Relaxed structures: P42/mnm RuO2(100) on Cmcm BaPd(010)

3 cells of RuO2(100) on 2 of BaPd(010), with [010] along [100]; the film is strained by −1.2% and −1.7% in the plane and +1.8% along its normal. The learned potential PET-MAD placed the film on the substrate, for up to three pairs of terminations. DFT then relaxed up to 6 Å on each side of the interface, with the rest of the substrate held and the rest of the film rigid, and the same atoms of each slab alone.

The interface (8 Ba, 36 O, 8 Pd and 18 Ru atoms), relaxed in r2SCAN+rVV10:
70
Lattice="4.3947 0 0 0 9.2219 0 0 0 38.4" pbc="T T F"
Ba 2.198 1.16 7.156
Ba 2.198 5.771 7.156
Pd 4.391 3.467 8.136
Pd 4.391 8.078 8.136
Pd 0.003 1.16 9.636
Pd 0.003 5.771 9.636
Ba 2.195 3.462 10.475
Ba 2.195 8.073 10.475
Ba 0.004 1.162 13.038
Ba 0.007 5.772 12.967
Pd 2.187 3.418 13.823
Pd 2.187 8.131 13.826
Pd 2.217 5.774 15.065
Pd 2.315 1.165 15.298
Ba 0.034 3.496 16.592
Ba 0.031 8.062 16.59
O 2.837 1.173 17.421
O 2.056 4.253 17.717
O 2.053 7.32 17.72
Ru 2.571 2.58 18.898
Ru 2.514 5.785 18.918
Ru 2.571 8.991 18.898
O 3.427 4.217 19.714
O 3.427 7.354 19.715
O 3.466 1.175 19.846
O 1.244 2.746 20.282
O 1.222 5.787 20.258
O 1.244 8.827 20.283
Ru 0.381 4.245 21.147
Ru 0.381 7.328 21.148
Ru 0.428 1.176 21.178
O 3.884 5.787 22.03
O 3.926 2.707 22.059
O 3.925 8.867 22.058
O 1.739 1.176 22.569
O 1.703 4.255 22.558
O 1.704 7.319 22.556
Ru 2.571 5.787 23.441
Ru 2.578 2.717 23.452
Ru 2.578 8.857 23.452
O 3.433 1.175 24.341
O 3.433 4.25 24.341
O 3.433 7.324 24.341
O 1.233 2.716 24.811
O 1.233 5.79 24.811
O 1.233 8.864 24.811
Ru 0.395 1.169 25.715
Ru 0.395 4.243 25.715
Ru 0.395 7.317 25.715
O 3.931 2.706 26.591
O 3.931 5.78 26.591
O 3.931 8.854 26.591
O 1.734 1.172 27.116
O 1.734 4.246 27.116
O 1.734 7.32 27.116
Ru 2.605 2.709 27.999
Ru 2.605 5.783 27.999
Ru 2.605 8.857 27.999
O 3.479 1.172 28.872
O 3.479 4.246 28.872
O 3.479 7.32 28.872
O 1.304 2.707 29.432
O 1.304 5.781 29.432
O 1.304 8.855 29.432
Ru 0.329 1.167 30.282
Ru 0.329 4.241 30.282
Ru 0.329 7.315 30.282
O 4.142 2.704 31.215
O 4.142 5.778 31.215
O 4.142 8.852 31.215

The strained slab of P42/mnm RuO2(100) alone (36 O and 18 Ru atoms), relaxed in r2SCAN+rVV10:
54
Lattice="4.3947 0 0 0 9.2219 0 0 0 26.88" pbc="T T F"
O 1.969 1.177 6.782
O 1.97 4.251 6.782
O 1.97 7.325 6.782
Ru 2.504 2.714 7.74
Ru 2.504 5.788 7.74
Ru 2.504 8.862 7.74
O 3.485 1.177 8.593
O 3.485 4.251 8.593
O 3.485 7.325 8.593
O 1.26 2.715 9.156
O 1.26 5.788 9.156
O 1.26 8.863 9.156
Ru 0.381 1.178 10.024
Ru 0.381 4.252 10.024
Ru 0.381 7.326 10.024
O 3.889 2.715 10.898
O 3.89 5.789 10.898
O 3.889 8.863 10.898
O 1.69 1.178 11.43
O 1.69 4.252 11.43
O 1.69 7.326 11.43
Ru 2.556 2.715 12.309
Ru 2.556 5.789 12.309
Ru 2.556 8.863 12.309
O 3.415 1.177 13.202
O 3.415 4.252 13.202
O 3.415 7.325 13.202
O 1.215 2.718 13.672
O 1.215 5.792 13.672
O 1.215 8.866 13.672
Ru 0.377 1.171 14.576
Ru 0.377 4.245 14.576
Ru 0.377 7.319 14.576
O 3.913 2.708 15.453
O 3.913 5.782 15.453
O 3.913 8.856 15.453
O 1.716 1.174 15.977
O 1.716 4.248 15.977
O 1.716 7.322 15.977
Ru 2.587 2.711 16.86
Ru 2.587 5.785 16.86
Ru 2.587 8.859 16.86
O 3.462 1.174 17.733
O 3.462 4.248 17.733
O 3.462 7.322 17.733
O 1.287 2.709 18.293
O 1.287 5.783 18.293
O 1.287 8.857 18.293
Ru 0.312 1.169 19.143
Ru 0.312 4.243 19.143
Ru 0.312 7.317 19.143
O 4.124 2.706 20.076
O 4.124 5.78 20.076
O 4.124 8.854 20.076
